Relaxed structures from a DFT study of the reaction N-InMe2* + NH3 → N-InMe(NH2)* + CH4 (co-reactant's ligand exchange; following N-H* + InMe3 → N-InMe2* + CH4; the grafted In is bonded to one N and two NH2 of the surface) on β-Si3N4(0001) with 6.0 NH2 and 6.0 NH per nm²

They can include metastable forms and reference structures, such as a clean host or a free molecule. Learned potentials proposed many of the starting structures, and made any amorphous part.

A slab (C2H53InN70Si45), relaxed in r2SCAN+rVV10 with the first 60 atoms held:
171
Lattice="13.1581 0 0 -6.5791 11.3953 0 0 0 25" pbc="T T F"
H 10.907 0.976 6
H 6.859 1.361 6
H 1.971 1.461 6
H 4.328 4.775 6
H 0.28 5.159 6
H 8.55 5.26 6
H -2.251 8.573 6
H 6.859 8.958 6
H 1.971 9.058 6
H 4.546 1.866 6.36
H -0.657 2.727 6.36
H 9.268 3.005 6.359
H -2.033 5.664 6.36
H 5.922 6.525 6.36
H 2.69 6.803 6.359
H 4.546 9.463 6.36
H -0.657 10.323 6.36
H -3.89 10.602 6.359
N 8.772 0 7.197
Si 10.487 0.212 7.197
Si 7.731 1.378 7.197
Si 1.52 2.207 7.197
N -0.203 2.392 7.197
N 4.609 2.426 7.197
N 8.752 2.779 7.197
N 2.193 3.798 7.197
Si 3.908 4.011 7.197
Si 1.152 5.177 7.197
Si 8.099 6.006 7.197
N -1.97 6.225 7.197
N 6.376 6.19 7.197
N 2.173 6.577 7.197
N -4.386 7.597 7.197
Si -2.672 7.809 7.197
Si 7.731 8.975 7.197
Si 1.52 9.804 7.197
N -0.203 9.989 7.197
N 4.609 10.023 7.197
N -4.406 10.375 7.197
N 4.386 0 8.649
N 10.985 1.02 8.649
N 1.97 1.372 8.649
N 6.782 1.406 8.649
Si 5.059 1.591 8.649
Si -1.152 2.42 8.649
Si 9.251 3.586 8.649
N -2.193 3.798 8.649
N 4.406 4.818 8.649
N 0.203 5.205 8.649
N 8.549 5.171 8.649
Si -1.52 5.39 8.649
Si 5.427 6.218 8.649
Si 2.672 7.384 8.649
N 4.386 7.597 8.649
N -2.173 8.617 8.649
N 1.97 8.969 8.649
N 6.782 9.003 8.649
Si 5.059 9.188 8.649
Si -1.152 10.017 8.649
Si -3.908 11.183 8.649
Si 10.501 0.193 10.103
Si 7.744 1.391 10.099
Si 1.504 2.211 10.098
N -0.217 2.398 10.09
N 4.618 2.413 10.09
N 8.756 2.798 10.095
N 2.194 3.8 10.13
Si 3.916 3.998 10.099
Si 1.159 5.19 10.1
Si 8.086 6.009 10.103
N -1.964 6.214 10.094
N 6.361 6.193 10.096
N 2.185 6.588 10.093
N 8.768 7.602 10.14
Si -2.668 7.799 10.103
Si 7.725 8.99 10.113
Si 1.511 9.805 10.097
N -0.215 9.983 10.092
N 4.618 10.001 10.114
N -4.402 10.387 10.091
N 2.196 11.394 10.129
N 10.986 1.009 11.544
N 1.957 1.375 11.547
Si 5.084 1.578 11.54
Si -1.168 2.409 11.548
Si 2.679 7.396 11.55
Si -3.898 11.205 11.537
N 6.801 1.42 11.555
Si 9.247 3.607 11.558
N -2.192 3.805 11.644
N 4.42 4.793 11.553
N 0.218 5.232 11.556
N 8.528 5.183 11.563
Si -1.504 5.39 11.556
Si 5.415 6.21 11.554
N -2.164 8.597 11.56
N 1.953 8.966 11.552
N 6.792 9.028 11.584
Si 5.056 9.211 11.63
Si -1.157 10.001 11.55
N -2.182 11.39 11.627
N 4.39 7.596 11.655
N -0.145 2.443 12.917
N 4.558 2.422 12.922
N 8.763 2.735 12.942
N 6.423 6.231 12.939
N -2.023 6.251 12.94
N 2.203 6.508 12.937
N -0.148 10.032 12.93
N -4.363 10.334 12.925
Si 10.506 0.209 13.018
Si 7.737 1.372 13.012
Si 1.541 2.208 13.007
Si 3.904 3.994 13.002
Si 1.152 5.155 13.013
Si 8.117 6.016 13.027
Si -2.679 7.827 13.025
Si 7.752 8.991 13.018
Si 1.55 9.829 12.994
N 4.548 10.032 13.021
N 8.782 0.01 13.18
N 2.199 3.794 13.171
N -4.39 7.608 13.201
H 4.13 1.795 13.603
H 9.555 2.628 13.583
H -0.477 3.132 13.591
H -2.442 5.617 13.62
H 2.99 6.402 13.581
H -3.598 10.28 13.598
H -0.496 10.697 13.617
H 6.006 6.786 13.68
N 10.92 1.235 14.35
H 1.733 7.923 14.279
N 6.746 1.349 14.448
N 2.105 1.381 14.417
H 11.898 1.477 14.423
N 4.364 4.851 14.409
N 0.153 5.096 14.42
N 8.673 5.183 14.431
N -2.228 8.726 14.435
N 1.978 8.903 14.43
H 1.851 0.411 14.532
H 6.056 2.092 14.473
H 8.418 4.211 14.531
H -0.526 5.834 14.543
N 6.842 9.143 14.517
H 5.342 5.021 14.577
H -1.243 8.903 14.582
H 6.698 10.126 14.73
In 4.241 9.099 14.971
H 10.571 0.91 15.239
H 1.43 9.255 15.226
H 7.34 1.418 15.269
H 2.019 1.899 15.28
H 3.881 4.611 15.261
H 0.643 4.895 15.28
H 8.597 5.689 15.302
H -2.66 8.379 15.282
H 7.335 8.72 15.296
H 5.56 6.71 15.767
H -0.217 10.99 15.918
C 4.746 7.324 16.145
H 3.886 6.686 16.346
H 3.007 11.175 16.421
N 0.087 10.211 16.501
C 3.865 10.526 16.625
H 4.712 11.152 16.916
H -0.727 9.874 17
H 5.07 7.77 17.091
H 0.721 10.591 17.196
H 3.604 9.906 17.489

A slab (C2H53InN70Si45), relaxed in r2SCAN+rVV10 with the first 60 atoms held:
171
Lattice="13.1581 0 0 -6.5791 11.3953 0 0 0 25" pbc="T T F"
H 10.907 0.976 6
H 6.859 1.361 6
H 1.971 1.461 6
H 4.328 4.775 6
H 0.28 5.159 6
H 8.55 5.26 6
H -2.251 8.573 6
H 6.859 8.958 6
H 1.971 9.058 6
H 4.546 1.866 6.36
H -0.657 2.727 6.36
H 9.268 3.005 6.359
H -2.033 5.664 6.36
H 5.922 6.525 6.36
H 2.69 6.803 6.359
H 4.546 9.463 6.36
H -0.657 10.323 6.36
H -3.89 10.602 6.359
N 8.772 0 7.197
Si 10.487 0.212 7.197
Si 7.731 1.378 7.197
Si 1.52 2.207 7.197
N -0.203 2.392 7.197
N 4.609 2.426 7.197
N 8.752 2.779 7.197
N 2.193 3.798 7.197
Si 3.908 4.011 7.197
Si 1.152 5.177 7.197
Si 8.099 6.006 7.197
N -1.97 6.225 7.197
N 6.376 6.19 7.197
N 2.173 6.577 7.197
N -4.386 7.597 7.197
Si -2.672 7.809 7.197
Si 7.731 8.975 7.197
Si 1.52 9.804 7.197
N -0.203 9.989 7.197
N 4.609 10.023 7.197
N -4.406 10.375 7.197
N 4.386 0 8.649
N 10.985 1.02 8.649
N 1.97 1.372 8.649
N 6.782 1.406 8.649
Si 5.059 1.591 8.649
Si -1.152 2.42 8.649
Si 9.251 3.586 8.649
N -2.193 3.798 8.649
N 4.406 4.818 8.649
N 0.203 5.205 8.649
N 8.549 5.171 8.649
Si -1.52 5.39 8.649
Si 5.427 6.218 8.649
Si 2.672 7.384 8.649
N 4.386 7.597 8.649
N -2.173 8.617 8.649
N 1.97 8.969 8.649
N 6.782 9.003 8.649
Si 5.059 9.188 8.649
Si -1.152 10.017 8.649
Si -3.908 11.183 8.649
N 8.774 -0.001 10.124
Si 10.498 0.195 10.099
Si 7.744 1.392 10.098
Si 1.505 2.209 10.099
N -0.218 2.399 10.092
N 4.615 2.411 10.089
N 8.757 2.8 10.096
N 2.194 3.798 10.126
Si 3.915 3.997 10.098
Si 1.163 5.189 10.099
Si 8.086 6.009 10.103
N -1.963 6.214 10.095
N 6.36 6.192 10.098
N 2.184 6.591 10.098
N 8.768 7.601 10.131
Si -2.67 7.8 10.101
Si 7.725 8.987 10.112
Si 1.51 9.806 10.098
N -0.216 9.981 10.094
N 4.62 10.003 10.111
N -4.405 10.388 10.093
N 10.976 1.018 11.536
N 6.797 1.417 11.548
Si 5.08 1.571 11.536
Si -1.169 2.409 11.548
Si -1.497 5.388 11.549
Si -3.905 11.201 11.543
N 1.955 1.376 11.55
Si 9.243 3.612 11.559
N 4.409 4.797 11.552
N 0.224 5.224 11.557
N 8.533 5.189 11.562
Si 5.41 6.21 11.554
Si 2.677 7.402 11.556
N -2.169 8.594 11.56
N 1.956 8.973 11.557
N 6.792 9.015 11.581
Si 5.059 9.214 11.623
Si -1.157 9.994 11.555
N -2.186 11.382 11.631
N -2.192 3.807 11.653
N 4.388 7.6 11.659
N -0.147 2.432 12.92
N 4.556 2.42 12.911
N 8.746 2.745 12.945
N 6.419 6.211 12.934
N -1.991 6.268 12.933
N -0.152 10.014 12.942
N -4.383 10.332 12.933
Si 10.499 0.216 13.006
Si 7.723 1.377 13.012
Si 1.542 2.21 13.011
Si 3.907 3.989 13.001
Si 1.156 5.164 13.015
Si 8.108 6.017 13.034
N 2.188 6.532 12.954
Si -2.681 7.828 13.027
Si 7.745 8.974 13.02
Si 1.55 9.838 12.996
N 4.566 10.052 13.007
N 8.777 0.02 13.167
N 2.197 3.8 13.176
N -4.384 7.598 13.175
H 4.155 1.794 13.607
H 9.542 2.617 13.58
H -0.502 3.088 13.612
H 2.969 6.449 13.606
H -3.617 10.281 13.603
H -0.487 10.711 13.609
H -2.174 5.629 13.695
H 5.972 6.66 13.726
N 10.878 1.255 14.344
N 6.723 1.29 14.423
N 2.108 1.391 14.422
N 4.398 4.809 14.417
N 0.163 5.117 14.439
N -2.264 8.708 14.446
H 11.862 1.427 14.496
H 8.327 4.198 14.468
N 8.445 5.205 14.525
H 1.754 8.014 14.458
N 2.032 8.992 14.468
N 6.857 9.109 14.538
H 1.856 0.425 14.558
H 6.053 2.035 14.559
H 5.382 4.907 14.61
H -0.367 5.952 14.648
H -1.307 8.959 14.634
H 6.844 10.091 14.8
H 9.332 5.4 14.969
In 4.45 9.119 14.966
H 10.458 0.938 15.207
H 7.245 1.119 15.273
H 2.069 1.919 15.282
H 3.881 4.613 15.259
H 0.664 4.809 15.262
H -2.806 8.519 15.277
H 7.332 8.602 15.297
H 1.621 9.446 15.279
H 5.223 6.586 16.003
H 3.461 6.698 15.986
C 4.381 7.263 16.131
H 7.84 6.519 16.222
C 4.463 10.572 16.638
H 5.244 11.332 16.572
N 7.843 7.347 16.819
H 3.506 11.088 16.772
H 4.392 7.641 17.158
H 6.975 7.336 17.344
H 8.591 7.229 17.492
H 4.638 9.996 17.551

A slab (C2H53InN70Si45), relaxed in r2SCAN+rVV10 with the first 60 atoms held:
171
Lattice="13.1581 0 0 -6.5791 11.3953 0 0 0 25" pbc="T T F"
H 10.907 0.976 6
H 6.859 1.361 6
H 1.971 1.461 6
H 4.328 4.775 6
H 0.28 5.159 6
H 8.55 5.26 6
H -2.251 8.573 6
H 6.859 8.958 6
H 1.971 9.058 6
H 4.546 1.866 6.36
H -0.657 2.727 6.36
H 9.268 3.005 6.359
H -2.033 5.664 6.36
H 5.922 6.525 6.36
H 2.69 6.803 6.359
H 4.546 9.463 6.36
H -0.657 10.323 6.36
H -3.89 10.602 6.359
N 8.772 0 7.197
Si 10.487 0.212 7.197
Si 7.731 1.378 7.197
Si 1.52 2.207 7.197
N -0.203 2.392 7.197
N 4.609 2.426 7.197
N 8.752 2.779 7.197
N 2.193 3.798 7.197
Si 3.908 4.011 7.197
Si 1.152 5.177 7.197
Si 8.099 6.006 7.197
N -1.97 6.225 7.197
N 6.376 6.19 7.197
N 2.173 6.577 7.197
N -4.386 7.597 7.197
Si -2.672 7.809 7.197
Si 7.731 8.975 7.197
Si 1.52 9.804 7.197
N -0.203 9.989 7.197
N 4.609 10.023 7.197
N -4.406 10.375 7.197
N 4.386 0 8.649
N 10.985 1.02 8.649
N 1.97 1.372 8.649
N 6.782 1.406 8.649
Si 5.059 1.591 8.649
Si -1.152 2.42 8.649
Si 9.251 3.586 8.649
N -2.193 3.798 8.649
N 4.406 4.818 8.649
N 0.203 5.205 8.649
N 8.549 5.171 8.649
Si -1.52 5.39 8.649
Si 5.427 6.218 8.649
Si 2.672 7.384 8.649
N 4.386 7.597 8.649
N -2.173 8.617 8.649
N 1.97 8.969 8.649
N 6.782 9.003 8.649
Si 5.059 9.188 8.649
Si -1.152 10.017 8.649
Si -3.908 11.183 8.649
Si 10.501 0.193 10.102
Si 7.744 1.39 10.099
Si 1.504 2.211 10.098
N -0.217 2.398 10.09
N 4.618 2.413 10.09
N 8.756 2.799 10.095
N 2.194 3.8 10.131
Si 3.915 3.998 10.098
Si 1.159 5.19 10.1
Si 8.086 6.009 10.103
N -1.964 6.214 10.094
N 6.361 6.193 10.096
N 2.185 6.588 10.093
N -4.39 7.602 10.139
Si -2.668 7.8 10.103
Si 7.725 8.989 10.113
Si 1.511 9.805 10.097
N -0.215 9.982 10.092
N 4.619 10.001 10.114
N -4.402 10.387 10.092
N 2.196 11.394 10.128
N 10.985 1.01 11.543
N 1.957 1.375 11.547
Si 5.084 1.578 11.54
Si -1.169 2.409 11.548
Si 2.679 7.396 11.55
Si -3.898 11.205 11.537
N 6.8 1.419 11.554
Si 9.246 3.607 11.558
N -2.192 3.805 11.644
N 4.42 4.793 11.553
N 0.217 5.231 11.556
N 8.529 5.183 11.563
Si -1.505 5.39 11.556
Si 5.415 6.21 11.555
N -2.165 8.598 11.56
N 1.954 8.967 11.552
N 6.792 9.027 11.584
Si 5.056 9.211 11.63
Si -1.156 10.001 11.551
N -2.182 11.39 11.627
N 4.39 7.596 11.656
N -0.145 2.441 12.917
N 4.56 2.423 12.922
N 8.761 2.736 12.942
N 6.424 6.229 12.939
N -2.021 6.252 12.94
N 2.203 6.507 12.937
N -0.148 10.03 12.931
N -4.364 10.335 12.926
Si 10.506 0.21 13.017
Si 7.736 1.372 13.011
Si 1.541 2.208 13.007
Si 3.904 3.994 13.001
Si 1.152 5.154 13.013
Si 8.118 6.016 13.027
Si -2.678 7.827 13.026
Si 7.752 8.99 13.018
Si 1.55 9.829 12.995
N 4.55 10.033 13.021
N 8.782 0.01 13.18
N 2.199 3.794 13.17
N -4.39 7.608 13.201
H 4.136 1.796 13.605
H 9.553 2.63 13.583
H -0.479 3.127 13.594
H -2.44 5.618 13.62
H 2.991 6.4 13.58
H -3.601 10.283 13.599
H -0.498 10.694 13.619
H 6.005 6.78 13.682
N 10.916 1.237 14.349
H 1.742 7.922 14.273
N 6.746 1.345 14.448
N 2.106 1.383 14.419
H 11.895 1.472 14.435
N 4.362 4.85 14.41
N 0.153 5.094 14.42
N 8.674 5.184 14.431
N -2.232 8.726 14.437
N 1.981 8.903 14.43
H 1.847 0.416 14.541
H 6.063 2.093 14.483
H 8.421 4.211 14.534
H -0.524 5.833 14.545
N 6.842 9.14 14.518
H 5.34 5.017 14.583
H -1.248 8.901 14.594
H 6.703 10.123 14.735
In 4.244 9.102 14.973
H 10.553 0.918 15.234
H 1.43 9.247 15.226
H 7.342 1.399 15.269
H 2.022 1.906 15.278
H 3.874 4.614 15.26
H 0.645 4.894 15.28
H 8.611 5.69 15.302
H -2.675 8.383 15.279
H 7.335 8.713 15.295
H 5.553 6.707 15.767
H -0.212 10.976 15.936
C 4.741 7.323 16.145
H 3.877 6.688 16.344
N 0.113 10.206 16.519
H 3.039 11.182 16.452
C 3.901 10.531 16.631
H 4.756 11.158 16.895
H 5.065 7.767 17.091
H -0.68 9.883 17.061
H 0.781 10.594 17.177
H 3.665 9.914 17.504

A slab (C2H53InN70Si45), relaxed in r2SCAN+rVV10 with the first 60 atoms held:
171
Lattice="13.1581 0 0 -6.5791 11.3953 0 0 0 25" pbc="T T F"
H 10.907 0.976 6
H 6.859 1.361 6
H 1.971 1.461 6
H 4.328 4.775 6
H 0.28 5.159 6
H 8.55 5.26 6
H -2.251 8.573 6
H 6.859 8.958 6
H 1.971 9.058 6
H 4.546 1.866 6.36
H -0.657 2.727 6.36
H 9.268 3.005 6.359
H -2.033 5.664 6.36
H 5.922 6.525 6.36
H 2.69 6.803 6.359
H 4.546 9.463 6.36
H -0.657 10.323 6.36
H -3.89 10.602 6.359
N 8.772 0 7.197
Si 10.487 0.212 7.197
Si 7.731 1.378 7.197
Si 1.52 2.207 7.197
N -0.203 2.392 7.197
N 4.609 2.426 7.197
N 8.752 2.779 7.197
N 2.193 3.798 7.197
Si 3.908 4.011 7.197
Si 1.152 5.177 7.197
Si 8.099 6.006 7.197
N -1.97 6.225 7.197
N 6.376 6.19 7.197
N 2.173 6.577 7.197
N -4.386 7.597 7.197
Si -2.672 7.809 7.197
Si 7.731 8.975 7.197
Si 1.52 9.804 7.197
N -0.203 9.989 7.197
N 4.609 10.023 7.197
N -4.406 10.375 7.197
N 4.386 0 8.649
N 10.985 1.02 8.649
N 1.97 1.372 8.649
N 6.782 1.406 8.649
Si 5.059 1.591 8.649
Si -1.152 2.42 8.649
Si 9.251 3.586 8.649
N -2.193 3.798 8.649
N 4.406 4.818 8.649
N 0.203 5.205 8.649
N 8.549 5.171 8.649
Si -1.52 5.39 8.649
Si 5.427 6.218 8.649
Si 2.672 7.384 8.649
N 4.386 7.597 8.649
N -2.173 8.617 8.649
N 1.97 8.969 8.649
N 6.782 9.003 8.649
Si 5.059 9.188 8.649
Si -1.152 10.017 8.649
Si -3.908 11.183 8.649
Si 10.501 0.193 10.102
Si 7.744 1.39 10.099
Si 1.504 2.211 10.098
N -0.217 2.398 10.091
N 4.617 2.413 10.09
N 8.756 2.799 10.095
N 2.194 3.8 10.13
Si 3.915 3.998 10.098
Si 1.159 5.19 10.1
Si 8.086 6.009 10.103
N -1.964 6.214 10.094
N 6.361 6.193 10.096
N 2.184 6.588 10.093
N -4.39 7.602 10.139
Si -2.668 7.8 10.103
Si 7.725 8.989 10.112
Si 1.511 9.805 10.098
N -0.214 9.982 10.092
N 4.618 10.001 10.114
N -4.402 10.387 10.092
N 2.196 11.394 10.128
N 10.984 1.01 11.542
N 1.957 1.375 11.547
Si 5.083 1.578 11.54
Si -1.168 2.408 11.548
Si -3.898 11.205 11.537
N 6.8 1.419 11.553
Si 9.246 3.607 11.558
N -2.192 3.805 11.645
N 4.419 4.794 11.552
N 0.217 5.231 11.557
N 8.529 5.183 11.563
Si -1.505 5.389 11.556
Si 5.414 6.21 11.554
Si 2.679 7.397 11.55
N -2.165 8.597 11.56
N 1.954 8.967 11.553
N 6.792 9.027 11.584
Si 5.056 9.211 11.629
Si -1.156 10 11.551
N -2.182 11.39 11.627
N 4.39 7.596 11.656
N -0.146 2.438 12.918
N 4.56 2.423 12.922
N 8.76 2.737 12.942
N 6.423 6.229 12.939
N -2.022 6.252 12.941
N 2.202 6.508 12.938
N -0.148 10.029 12.931
N -4.366 10.335 12.926
Si 10.505 0.21 13.016
Si 7.736 1.372 13.011
Si 1.542 2.208 13.007
Si 3.904 3.994 13.001
Si 1.152 5.155 13.013
Si 8.117 6.016 13.027
Si -2.679 7.827 13.025
Si 7.752 8.99 13.018
Si 1.551 9.829 12.995
N 4.551 10.034 13.02
N 8.781 0.011 13.179
N 2.199 3.794 13.17
N -4.39 7.608 13.2
H 4.135 1.796 13.604
H 9.551 2.629 13.583
H -0.48 3.123 13.596
H -2.441 5.618 13.621
H 2.989 6.404 13.582
H -3.603 10.284 13.6
H -0.496 10.696 13.617
H 6.003 6.775 13.683
N 10.911 1.238 14.35
H 1.74 7.928 14.287
N 6.745 1.343 14.447
N 2.109 1.384 14.418
H 11.89 1.469 14.443
N 4.364 4.849 14.41
N 0.153 5.094 14.421
N 8.673 5.184 14.432
N -2.229 8.726 14.436
N 1.985 8.909 14.434
H 1.85 0.418 14.545
H 6.063 2.092 14.486
H 8.42 4.212 14.534
H -0.524 5.834 14.546
N 6.843 9.141 14.519
H 5.342 5.011 14.584
H -1.244 8.901 14.583
H 6.711 10.124 14.74
In 4.254 9.101 14.972
H 10.543 0.917 15.232
H 1.438 9.262 15.229
H 7.341 1.39 15.268
H 2.037 1.91 15.277
H 3.873 4.617 15.259
H 0.644 4.894 15.281
H 8.606 5.691 15.303
H -2.662 8.38 15.282
H 7.331 8.707 15.294
H 5.555 6.699 15.768
H -0.252 10.973 15.924
C 4.742 7.318 16.143
H 3.877 6.685 16.339
N 0.079 10.207 16.509
H 3.048 11.165 16.468
C 3.924 10.529 16.634
H 4.773 11.172 16.878
H -0.723 9.843 17.008
H 5.063 7.76 17.091
H 0.697 10.611 17.204
H 3.714 9.914 17.514

A slab (CH49InN70Si45), relaxed in r2SCAN+rVV10 with the first 60 atoms held:
166
Lattice="13.1581 0 0 -6.5791 11.3953 0 0 0 25" pbc="T T F"
H 10.907 0.976 6
H 6.859 1.361 6
H 1.971 1.461 6
H 4.328 4.775 6
H 0.28 5.159 6
H 8.55 5.26 6
H -2.251 8.573 6
H 6.859 8.958 6
H 1.971 9.058 6
H 4.546 1.866 6.36
H -0.657 2.727 6.36
H 9.268 3.005 6.359
H -2.033 5.664 6.36
H 5.922 6.525 6.36
H 2.69 6.803 6.359
H 4.546 9.463 6.36
H -0.657 10.323 6.36
H -3.89 10.602 6.359
N 8.772 0 7.197
Si 10.487 0.212 7.197
Si 7.731 1.378 7.197
Si 1.52 2.207 7.197
N -0.203 2.392 7.197
N 4.609 2.426 7.197
N 8.752 2.779 7.197
N 2.193 3.798 7.197
Si 3.908 4.011 7.197
Si 1.152 5.177 7.197
Si 8.099 6.006 7.197
N -1.97 6.225 7.197
N 6.376 6.19 7.197
N 2.173 6.577 7.197
N -4.386 7.597 7.197
Si -2.672 7.809 7.197
Si 7.731 8.975 7.197
Si 1.52 9.804 7.197
N -0.203 9.989 7.197
N 4.609 10.023 7.197
N -4.406 10.375 7.197
N 4.386 0 8.649
N 10.985 1.02 8.649
N 1.97 1.372 8.649
N 6.782 1.406 8.649
Si 5.059 1.591 8.649
Si -1.152 2.42 8.649
Si 9.251 3.586 8.649
N -2.193 3.798 8.649
N 4.406 4.818 8.649
N 0.203 5.205 8.649
N 8.549 5.171 8.649
Si -1.52 5.39 8.649
Si 5.427 6.218 8.649
Si 2.672 7.384 8.649
N 4.386 7.597 8.649
N -2.173 8.617 8.649
N 1.97 8.969 8.649
N 6.782 9.003 8.649
Si 5.059 9.188 8.649
Si -1.152 10.017 8.649
Si -3.908 11.183 8.649
N 8.774 0 10.124
Si 10.497 0.2 10.097
Si 7.743 1.392 10.098
Si 1.507 2.211 10.099
N -0.216 2.402 10.09
N 4.613 2.411 10.087
N 8.757 2.8 10.096
N 2.193 3.8 10.124
Si 3.914 4 10.108
Si 1.16 5.189 10.103
Si 8.084 6.009 10.102
N -1.959 6.213 10.097
N 6.359 6.193 10.101
N 2.183 6.592 10.1
N -4.388 7.601 10.133
Si -2.666 7.796 10.102
Si 7.728 8.986 10.106
Si 1.51 9.807 10.095
N -0.216 9.979 10.094
N 4.618 10.008 10.106
N -4.407 10.387 10.094
N 10.973 1.034 11.53
N 6.795 1.412 11.544
Si 5.075 1.562 11.53
Si -1.161 2.418 11.549
Si -3.916 11.201 11.549
N 1.953 1.376 11.55
Si 9.248 3.612 11.556
N 4.41 4.791 11.568
N 0.227 5.238 11.565
N 8.538 5.189 11.558
Si -1.495 5.393 11.562
Si 5.409 6.202 11.561
Si 2.679 7.4 11.557
N -2.166 8.59 11.562
N 1.96 8.976 11.555
N 6.788 9.01 11.571
Si 5.057 9.21 11.605
Si -1.162 9.994 11.551
N -2.195 11.374 11.627
N -2.189 3.81 11.652
N 4.388 7.6 11.656
N -0.144 2.426 12.925
N 4.56 2.393 12.906
N 8.736 2.753 12.942
N 6.424 6.222 12.937
N -0.153 10.025 12.938
N -4.409 10.329 12.941
Si 10.496 0.238 12.995
Si 7.716 1.386 13.011
Si 1.551 2.221 13.013
Si 3.93 3.966 13.041
Si 1.167 5.163 13.024
Si 8.111 6.002 13.028
N -2.008 6.252 12.952
N 2.194 6.54 12.962
Si -2.678 7.82 13.025
Si 7.739 8.956 13.002
Si 1.546 9.851 12.98
N 4.567 10.073 12.975
N 2.21 3.808 13.149
N 8.776 0.029 13.166
N 8.772 7.592 13.191
H 4.158 1.768 13.6
H 9.514 2.663 13.6
H -0.485 3.097 13.612
H -2.422 5.611 13.627
H -3.645 10.28 13.615
H -0.481 10.735 13.595
H 2.931 6.561 13.668
H 5.922 6.502 13.772
N 10.888 1.222 14.366
N 6.723 1.284 14.425
N 2.127 1.42 14.424
N 0.176 5.088 14.436
N 8.664 5.185 14.44
H 1.73 8.028 14.438
N -2.249 8.74 14.426
H 11.865 1.426 14.518
N 4.519 4.502 14.547
H -1.274 8.979 14.535
N 2.02 9.005 14.465
N 6.823 9.062 14.534
H 1.862 0.474 14.638
H 6.018 1.994 14.569
H 8.4 4.223 14.59
H 5.529 4.432 14.597
H -0.496 5.824 14.589
H 4.268 5.432 14.904
In 4.394 9.19 14.899
H 6.888 10.024 14.859
H 10.451 0.926 15.226
H 2.265 1.993 15.243
H 7.293 8.494 15.233
H 7.241 1.108 15.275
H 0.666 4.837 15.283
H 8.712 5.718 15.295
H -2.649 8.406 15.291
H 1.57 9.456 15.256
N 4.278 7.163 15.511
H 5.09 6.947 16.087
H 3.503 7.118 16.17
C 4.444 10.408 16.719
H 5.254 11.141 16.717
H 3.507 10.949 16.881
H 4.587 9.743 17.574
